Relaxed surfaces of KZnH5P2O9 (P-1)

Miller indices refer to the conventional cell with roughly a = 7.6 Å, b = 7.8 Å, c = 8.0 Å, alpha = 64.6°, beta = 84.8°, gamma = 72.4°. A slab's termination, or an adsorbate's site, needn't be the most stable one. Unless it was free, the lattice is the bulk crystal's, which may come from another functional.

A (110) slab (20 H, 4 K, 36 O, 8 P and 4 Zn atoms), relaxed in r2SCAN+rVV10:
72
Lattice="7.712 0 0 -2.6317 8.7319 0 0 0 28.6265" pbc="T T F"
H 5.519 0.682 7.754
H -1.164 6.465 8.293
O 6.018 1.134 8.441
O -1.272 6.989 9.093
K 0.984 1.136 9.412
O 4.068 2.188 9.673
H -0.557 6.646 9.69
P 5.179 1.151 9.842
H 5.049 6.332 9.83
O 1.961 8.489 9.975
O 4.22 6.052 10.293
O 1.569 3.586 10.433
O -0.905 4.003 10.595
H 6.58 3.014 10.743
O 0.632 5.931 10.666
O 6.231 1.531 10.865
P 0.505 4.467 11.067
Zn 3.308 3.121 11.168
Zn 1.739 7.314 11.453
O -1.075 8.715 11.674
P 4.389 5.899 11.858
H -1.469 7.778 11.861
O 4.255 4.416 12.221
O 5.746 6.451 12.273
O 3.242 6.692 12.49
O 2.862 1.894 12.633
O 0.606 4.346 12.629
P 2.463 0.456 12.871
O 1.009 8.244 13.041
H 5.498 3.618 13.115
H -0.216 3.936 13.076
O 6.234 3.234 13.646
H -1.337 6.225 13.619
K 6.425 0.478 13.745
O 1.501 0.382 14.099
H 2.261 2.929 14.074
O -0.889 6.105 14.527
H 6.063 3.558 14.553
K 1.899 6.008 14.881
H 1.949 0.262 15.008
O 2.09 3.253 14.98
H 2.826 2.869 15.511
H 0.829 2.551 15.55
O 4.684 6.975 15.586
P 5.861 6.03 15.756
O 0.006 2.141 15.998
O 5.462 4.593 15.994
O 2.451 8.527 16.137
O 2.578 0.036 16.354
O 4.069 2.07 16.405
P 3.936 0.587 16.769
H -0.55 7.441 16.765
O -0.944 6.504 16.953
Zn 3.954 7.905 17.174
Zn 5.017 3.365 17.458
P 0.108 2.02 17.56
O 2.094 4.956 17.761
H 1.744 3.473 17.884
O -0.02 0.556 17.96
O 1.517 2.484 18.031
O 6.755 2.901 18.193
O 4.104 0.434 18.334
O 3.732 6.729 18.651
H 3.275 0.155 18.796
P 3.145 5.335 18.785
H -1.463 8.572 18.936
O 4.257 4.299 18.953
K -0.372 5.351 19.214
O -0.747 8.23 19.533
O 2.306 5.353 20.186
H 1.776 0.021 20.333
H 2.805 5.805 20.873

A (001) slab (20 H, 4 K, 36 O, 8 P and 4 Zn atoms), relaxed in r2SCAN+rVV10:
72
Lattice="7.5463 0 0 2.217 7.4008 0 0 0 28.9176" pbc="T T F"
O 1.837 3.978 7.694
H 2.52 4.733 7.813
O 3.329 5.993 8.068
H 3.036 0.799 8.646
O 7.61 2.517 8.585
O 5.503 7.26 8.652
K 8.556 7.211 8.867
P 1.266 3.434 9.027
H 6.773 2.563 9.124
P 4.318 6.287 9.157
H 4.809 3.134 9.478
O 5.245 2.279 9.65
O 5.071 5.034 9.629
O 2.31 2.563 9.716
O 8.329 4.579 9.913
O 3.629 7.013 10.331
H 4.92 2.021 10.528
Zn 6.618 5.022 10.743
Zn 1.926 1.3 11.133
O 7.225 6.711 11.493
O 3.633 1.325 12.087
O 7.792 1.592 12.061
O 6.399 3.725 12.157
K 2.314 5.908 12.43
P 4.234 0.006 12.62
P 7.314 2.767 12.89
H 3.736 2.882 12.979
H 4.834 3.943 12.998
O 5.245 6.468 13.034
O 8.53 3.598 13.447
O 3.946 3.758 13.371
O 5.107 0.24 13.845
H 5.969 1.458 14.038
H 5.284 6.203 14.011
H 1.533 3.034 14.084
O 6.568 2.277 14.171
O 2.855 7.302 14.747
H 7.891 6.545 14.834
H 1.237 0.72 14.88
H 4.139 3.376 14.907
O 2.099 1.938 15.073
O 5.477 5.821 15.547
O 8.439 5.981 15.471
O 4.178 3.111 15.884
H 4.59 5.636 15.919
H 5.687 6.696 15.938
P 2.109 6.811 16.028
P 2.972 2.172 16.298
K 7.109 3.67 16.488
O 3.573 0.853 16.831
O 3.024 5.853 16.761
O 6.96 0.586 16.856
O 2.198 2.867 17.425
Zn 5.28 0.878 17.785
Zn 2.805 4.557 18.174
H 2.286 0.157 18.389
O 5.794 2.565 18.587
O 8.64 4.999 19.005
O 7.113 7.016 19.202
O 4.352 4.544 19.289
O 4.178 7.3 19.268
H 4.614 6.444 19.44
P 5.106 3.292 19.761
H 2.65 7.016 19.794
P 8.157 6.145 19.891
K 0.867 2.367 20.05
H 4.171 1.379 20.271
O 3.92 2.319 20.266
O 9.36 7.062 20.333
O 6.094 3.586 20.849
H 6.903 4.846 21.104
O 7.586 5.6 21.223

A (120) slab (30 H, 6 K, 54 O, 12 P and 6 Zn atoms), relaxed in r2SCAN+rVV10 with the first 40 atoms held:
108
Lattice="7.712 0 0 -2.0195 14.713 0 0 0 26.3848" pbc="T T F"
H 5.103 9.886 11.222
H 5.771 4.529 11.312
H 6.409 7.51 11.632
H 7.078 2.153 11.722
O 4.296 9.678 11.803
H 5.084 1.875 11.864
O -1.067 12.882 11.965
O 0.668 9.719 12.15
O 6.206 4.706 12.224
O 2.326 0.224 12.316
Zn 1.713 11.302 12.435
H -1.473 12.069 12.43
O 5.794 1.697 12.524
K 1.283 4.76 12.539
O 1.815 7.591 12.817
O 4.099 5.939 12.906
O -0.695 7.766 12.981
P -0.161 13.663 12.987
P 0.625 8.515 13.1
H 1.51 1.677 13.153
H 5.59 2.337 13.232
P 4.456 10.211 13.285
P 5.242 5.063 13.397
O 5.776 10.961 13.404
O 0.981 12.788 13.479
O 3.266 11.136 13.568
K 3.798 13.966 13.846
O 1.306 2.317 13.861
H 6.553 6.657 13.955
Zn 3.368 7.425 13.95
O 4.773 3.789 14.068
O 4.412 9.007 14.235
O -1.125 14.021 14.161
O 6.148 5.845 14.42
H 2.016 2.138 14.521
O 0.784 9.048 14.582
H 0.022 1.861 14.663
H -1.329 11.217 14.753
H -0.691 14.198 15.073
H -0.022 8.841 15.163
H 4.578 2.235 8.225
O 3.835 2.847 8.345
H 2.887 11.426 8.412
O 6.047 6.194 8.519
O 0.128 2.908 8.629
O 3.254 12.316 8.571
H 1.305 9.166 8.849
O -0.337 8.313 8.869
H 5.66 5.395 8.984
O 2.174 9.566 9.053
Zn 0.867 4.475 9.268
K -1.609 12.792 9.315
O 1.509 13.983 9.386
O 1.01 0.694 9.531
O 6.251 1.191 9.484
P -0.77 7.035 9.502
P -0.037 1.783 9.644
H -1.08 9.588 9.724
P 3.862 3.477 9.805
O 2.684 4.461 9.848
H 1.989 10.18 9.785
P 2.586 13.01 9.859
H 6.046 0.271 9.973
O 5.17 4.22 10.008
O 0.42 6.149 9.962
Zn 2.743 0.667 10.444
K 3.233 7.338 10.425
O -1.331 10.293 10.374
O 1.967 11.852 10.637
O 3.724 13.725 10.578
O 5.986 7.279 10.727
O 3.676 2.339 10.819
O 0.097 2.451 11.081
H -0.635 10.185 11.06
O 7.003 1.563 15.304
H 5.715 8.542 15.325
O 3.424 1.675 15.566
O 3.114 6.875 15.748
O -0.906 11.447 15.657
O 1.356 5.002 15.807
Zn 4.357 3.346 15.941
O 6.412 8.433 16.011
K 1.847 11.388 15.96
H 1.054 3.743 16.412
O 4.661 12.578 16.423
O -0.089 14.506 16.376
P 2.494 5.717 16.525
O 2.396 14.265 16.537
P 3.237 0.536 16.58
H 3.091 8.546 16.6
P 7.137 2.231 16.74
H 6.16 9.138 16.661
O 0.849 2.823 16.901
O 6.09 3.32 16.854
P 5.851 11.691 16.883
O 3.571 4.743 16.999
K 6.689 5.934 17.07
Zn 4.213 14.251 17.117
O 2.906 9.16 17.332
H -0.579 13.332 17.401
H 3.776 9.561 17.536
O 5.417 10.413 17.516
O 6.972 1.106 17.756
O 1.826 6.41 17.813
O -0.967 12.533 17.866
O 3.265 1.166 18.04
H 2.193 7.3 17.973
H 2.522 1.778 18.16

A (100) slab (20 H, 4 K, 36 O, 8 P and 4 Zn atoms), relaxed in r2SCAN+rVV10 with the first 34 atoms held:
72
Lattice="7.712 0 0 -3.2439 7.0117 0 0 0 30.6662" pbc="T T F"
O -0.34 5.488 12.113
P 3.695 3.476 12.293
K -0.058 2.691 12.755
H 0.066 6.099 12.823
O 2.73 2.392 12.868
H 3.165 1.53 13.216
O 4.163 4.377 13.416
O 6.283 0.382 13.521
Zn 4.592 6.25 13.575
O 3.773 0.255 13.725
P 5.093 0.281 14.483
O -0.081 4.455 14.901
H 3.346 3.833 15.001
H -0.791 5.136 14.951
H 1.202 5.329 15.196
O -2.076 6.272 15.183
O 2.008 5.939 15.289
O 1.052 1.776 15.377
O 5.137 1.443 15.484
H 1.859 2.386 15.47
H 3.852 2.579 15.716
H -0.285 3.882 15.665
O 3.142 3.26 15.765
P 1.212 0.422 16.183
O 2.532 0.449 16.942
O 0.022 0.321 17.145
Zn 6.181 1.465 17.091
O -1.102 3.337 17.25
H -0.104 6.185 17.45
H 2.995 1.616 17.844
O 0.33 5.323 17.798
K 3.119 5.024 17.911
P -0.634 4.239 18.373
O 3.401 2.227 18.553
O 0.65 1.584 7.82
H 0.919 4.335 7.766
H 7.268 0.148 8.041
O 3.616 6.383 8.478
O 0.442 4.06 8.558
H 4.389 5.959 8.872
P 0.677 2.518 8.958
O 1.994 2.518 9.778
O -0.498 2.319 9.978
H 2.49 1.325 10.145
Zn 5.953 3.628 10.23
O -1.917 5.455 10.165
O 2.922 0.381 10.485
H 2.418 3.637 10.586
K 5.646 0.049 10.749
P -1.262 6.393 11.18
O 2.821 4.302 11.296
O 4.854 2.787 11.567
O 0.932 0.088 12.02
O 5.373 0.615 18.647
O -1.793 4.928 19.099
O 0.24 3.413 19.37
P 4.323 1.322 19.486
K 0.659 0.655 19.918
H 0.643 4.078 20.08
O 3.383 0.322 20.181
Zn 4.82 4.087 20.436
O 4.977 2.26 20.502
H 0.571 6.39 20.521
O 3.559 5.396 20.688
O 1.067 5.197 20.888
P 2.384 5.197 21.708
H 6.384 1.756 21.795
O 2.619 3.654 22.108
O -0.555 1.332 22.188
H 6.749 0.556 22.625
O 2.411 6.131 22.846
H 2.142 3.38 22.9

A (001) slab (30 H, 6 K, 54 O, 12 P and 6 Zn atoms), relaxed in r2SCAN+rVV10 with the first 46 atoms held:
108
Lattice="7.5463 0 0 2.217 7.4008 0 0 0 35.9097" pbc="T T F"
O 5.065 0.287 14.01
H 5.956 1.495 14.049
H 1.566 2.966 13.957
O 6.565 2.32 14.097
H 5.279 6.157 14.145
H 4.144 3.421 14.772
O 2.859 7.259 14.821
H 1.25 0.683 14.869
O 2.141 1.891 14.908
H 7.857 6.612 14.96
O 8.399 6.049 15.617
O 5.422 5.849 15.689
O 4.128 3.201 15.763
H 5.622 6.746 16.045
P 2.967 2.197 16.15
H 4.548 5.657 16.08
P 2.085 6.887 16.123
K 6.983 3.7 16.505
O 3.604 0.924 16.722
O 6.955 0.739 16.852
O 2.946 5.98 16.977
O 2.115 2.878 17.228
Zn 5.221 0.877 17.751
Zn 2.611 4.494 18.159
O 5.717 2.493 18.682
O 7.103 6.792 18.933
O 8.423 4.632 19.058
O 4.228 4.446 19.187
K 0.849 1.67 19.404
P 4.865 3.173 19.76
P 7.964 5.885 19.786
H 5.501 7.115 19.83
H 4.427 6.026 19.865
O 3.704 2.169 20.146
O 4.627 6.923 20.221
O 9.196 6.722 20.293
H 2.191 6.159 20.949
O 5.691 3.48 21.002
H 6.582 4.688 21.041
H 3.688 1.949 21.138
O 7.19 5.513 21.089
O 1.267 3.051 21.813
H 4.769 6.614 21.764
H 1.875 3.876 21.861
O 2.767 5.084 21.9
H 6.266 2.404 21.953
O 2.021 3.957 7.737
H 2.679 4.736 7.829
O 3.479 6.02 8.027
O 7.739 2.566 8.617
H 3.187 0.821 8.666
O 5.644 7.281 8.678
K 8.72 7.265 8.837
H 6.876 2.619 9.114
P 1.385 3.492 9.071
P 4.443 6.303 9.14
H 4.935 3.189 9.421
O 5.319 2.301 9.558
O 5.196 5.051 9.611
O 2.382 2.645 9.848
O 8.427 4.694 9.866
O 3.727 7.009 10.308
H 5.059 2.081 10.466
Zn 6.728 5.084 10.752
Zn 1.976 1.284 11.157
O 7.308 6.669 11.684
O 6.442 3.642 12.003
O 7.805 1.493 12.05
O 3.643 1.255 12.154
K 2.393 5.904 12.438
P 7.335 2.722 12.806
P 6.467 7.375 12.758
H 3.784 2.842 12.887
H 4.87 3.921 12.863
O 3.985 3.739 13.238
O 5.283 6.405 13.158
O 8.565 3.554 13.327
O 6.813 1.817 22.583
O 3.846 1.632 22.671
O 4.766 6.367 22.752
H 2.962 1.449 23.047
H 4.047 2.529 23.022
P 8.043 2.649 23.103
P 3.581 5.396 23.152
K 7.656 6.867 23.472
O 4.189 4.115 23.756
O 1.39 1.728 23.907
O 7.573 3.878 23.859
O 2.741 6.103 24.225
Zn 5.855 4.087 24.752
Zn 1.104 0.287 25.157
H 2.773 3.29 25.444
O 6.322 5.762 25.601
O 6.951 0.677 26.043
O 5.45 2.725 26.061
O 2.636 0.32 26.298
O 2.512 3.07 26.352
H 2.897 2.182 26.488
P 6.446 1.878 26.839
H 0.956 2.752 26.796
P 5.605 6.468 26.769
K 8.875 5.506 27.072
H 4.644 4.549 27.243
O 4.405 5.49 27.232
O 7.639 2.805 27.293
O 6.569 6.751 27.883
H 5.152 0.634 28.081
O 5.81 1.413 28.173
